Relaxed crystal structures

OsRhIr6 (Fm-3m), relaxed in r2SCAN:
{"group": "Fm-3m", "cell": {"a": 7.673}, "sites": [["Rh", "4a", 0, 0, 0], ["Os", "4b", 0.5, 0.5, 0.5], ["Ir", "24d", 0, 0.25, 0.25]]}

NiRhIr6 (Fm-3m), relaxed in r2SCAN:
{"group": "Fm-3m", "cell": {"a": 7.623}, "sites": [["Rh", "4a", 0, 0, 0], ["Ni", "4b", 0.5, 0.5, 0.5], ["Ir", "24d", 0, 0.25, 0.25]]}

RhIr6Pt (Fm-3m), relaxed in r2SCAN:
{"group": "Fm-3m", "cell": {"a": 7.7}, "sites": [["Rh", "4a", 0, 0, 0], ["Pt", "4b", 0.5, 0.5, 0.5], ["Ir", "24d", 0, 0.25, 0.25]]}

Os6RhIr (P-6m2), relaxed in r2SCAN:
{"group": "P-6m2", "cell": {"a": 5.464, "c": 4.322}, "sites": [["Rh", "1c", "1/3", "2/3", 0], ["Os", "3j", 0.834, 0.166, 0], ["Ir", "1f", "2/3", "1/3", 0.5], ["Os", "3k", 0.1674, 0.8326, 0.5]]}

NiRhIr8 (P4/m), relaxed in r2SCAN:
{"group": "P4/m", "cell": {"a": 6.03, "c": 3.81}, "sites": [["Ni", "1a", 0, 0, 0], ["Rh", "1d", 0.5, 0.5, 0.5], ["Ir", "4j", 0.1982, 0.3998, 0], ["Ir", "4k", 0.7025, 0.8998, 0.5]]}

RhIr8Pt (P4/m), relaxed in r2SCAN:
{"group": "P4/m", "cell": {"a": 6.086, "c": 3.847}, "sites": [["Pt", "1a", 0, 0, 0], ["Rh", "1d", 0.5, 0.5, 0.5], ["Ir", "4j", 0.201, 0.404, 0], ["Ir", "4k", 0.6961, 0.8994, 0.5]]}
